Relaxed structures from a DFT study of N on O's site in amorphous In-Zn oxide (In:Zn = 1:1)

They can include metastable forms and reference structures, such as a clean host or a free molecule. Learned potentials proposed many of the starting structures, and made any amorphous part.

A periodic cell (In36O90Zn36), relaxed in r2SCAN:
162
Lattice="12.7836 0 0 0 12.7836 0 0 0 12.7836" pbc="T T T"
O 8.185 5.29 0.204
O 5.342 6.985 0.224
O 2.165 3.739 0.288
In 10.345 5.592 0.366
Zn 8.649 0.797 0.466
Zn 0.995 2.238 0.524
In 7.534 7.271 0.489
In 4.302 12.363 0.504
O 10.721 1.017 0.577
Zn 5.97 2.485 0.578
O 9.689 7.698 0.558
Zn 5.513 9.555 0.789
Zn 1.526 10.329 0.759
O 12.18 6.373 0.909
O 7.91 2.629 1.038
O 2.5 6.631 1.023
O 10.775 10.424 1.158
Zn 10.707 2.839 1.313
In 11.623 8.398 1.251
In 1.054 5.125 1.47
In 8.67 10.476 1.491
O 5.42 4.085 1.644
O 7.185 9.043 1.622
In 11.908 12.357 1.556
O 12.537 3.396 1.68
O 2.781 11.397 1.822
O 4.166 8.769 1.939
O 0.773 0.876 1.991
O 8.527 12.499 1.992
O 3.921 1.248 2.064
O 5.606 11.556 2.08
In 7.734 4.44 2.166
O 9.978 4.437 2.238
Zn 5.006 6.893 2.217
O 0.64 9.25 2.175
O 6.984 6.504 2.587
In 2.292 7.912 2.707
In 3.937 3.228 2.857
In 2.401 0.229 3.179
O 2.027 3.857 3.153
In 5.762 0.47 3.324
O 0.876 6.409 3.33
In 4.251 10.416 3.254
In 0.244 2.449 3.511
Zn 7.14 8.25 3.549
O 11.099 8.381 3.536
O 11.554 11.75 3.516
Zn 12.313 9.984 3.717
O 8.718 10.239 3.727
O 3.886 6.731 3.839
In 9.472 12.361 3.778
O 10.934 1.809 3.865
O 5.423 2.377 4.062
O 8.164 4 4.172
In 10.241 3.793 4.329
In 11.873 6.678 4.407
O 2.857 9.238 4.402
O 5.73 9.368 4.441
O 4.067 12.272 4.37
O 7.34 12.677 4.567
O 1.379 1.176 4.759
O 12.46 4.125 4.838
Zn 9.706 8.936 4.812
Zn 7.085 10.714 4.821
In 1.567 5.167 4.897
Zn 8.082 5.836 5.133
Zn 6.692 3.231 5.189
O 10.17 5.822 5.188
Zn 4.437 5.599 5.279
O 8.072 7.84 5.322
Zn 4.369 8.223 5.309
O 6.224 5.151 5.488
O 3.191 4.227 5.647
Zn 1.896 10.255 5.649
O 12.764 9.93 5.663
Zn 11.018 1.169 5.754
O 9.808 12.408 5.799
O 0.381 6.65 6.056
Zn 11.271 11.111 6.343
Zn 4.133 12.675 6.266
O 10.415 2.927 6.402
O 2.374 11.798 6.636
In 7.875 0.092 6.691
O 7.269 2.223 6.738
O 10.19 9.479 6.731
O 7.416 10.75 6.735
Zn 12.129 3.793 6.839
In 1.336 0.859 6.894
O 4.745 7.115 6.902
Zn 0.446 8.393 6.899
O 12.113 0.084 7.021
O 8.31 4.989 7.152
Zn 10.016 5.991 7.174
O 5.785 12.757 7.214
In 8.08 8.88 7.275
O 3.482 1.505 7.369
O 2.3 8.973 7.417
O 0.891 2.88 7.518
In 6.278 5.574 7.53
In 2.918 3.63 7.647
Zn 5.584 1.897 7.721
In 8.87 3.026 7.851
O 5.061 3.918 8.038
O 2.326 5.647 7.994
O 9.192 0.904 8.247
O 11.477 5.132 8.153
O 9.181 7.368 8.297
Zn 2.382 10.764 8.268
Zn 6.016 11.143 8.367
In 3.301 7.437 8.473
Zn 11.194 0.656 8.618
Zn 10.64 8.711 8.571
O 12.46 8.089 8.728
In 0.494 6.04 8.877
O 6.754 9.294 8.915
O 1.418 0.579 9.125
O 4.113 11.397 9.065
In 3.509 0.762 9.541
O 6.565 6.005 9.516
O 11.436 2.301 9.603
Zn 0.701 2.482 9.644
O 5.404 1.66 9.709
O 8.882 3.986 9.733
Zn 8.522 6.037 9.702
O 2.896 2.977 9.808
O 7.273 11.945 9.802
O 1.394 10.616 9.922
Zn 9.01 0.104 10.03
In 4.928 3.779 10.115
Zn 6.123 7.788 10.088
O 9.851 9.611 10.129
In 11.032 4.304 10.176
O 1.804 7.137 10.244
O 4.25 8.288 10.201
O 0.398 4.475 10.311
O 10.97 12.478 10.452
In 0.669 8.809 10.618
In 7.756 10.113 10.694
In 3.649 10.356 10.845
Zn 6.52 0.597 10.914
O 10.16 6.141 10.895
In 0.962 12.438 10.994
Zn 2.133 4.244 11.243
O 3.844 5.286 11.229
Zn 9.971 8.006 11.327
O 7.637 8.109 11.341
O 8.388 1.347 11.389
Zn 11.24 1.523 11.496
O 3.068 12.462 11.492
O 0.447 1.591 11.589
O 6.18 3.707 11.726
In 10.837 10.783 11.748
In 8.293 3.453 11.752
O 11.834 8.85 11.866
In 3.289 7.254 11.957
O 2.33 9.227 12.129
O 5.282 10.641 12.081
O 10.457 3.602 12.163
O 8.75 11.104 12.24
O 5.78 0.799 12.639
O 0.104 11.457 12.635
Zn 5.127 5.071 12.736
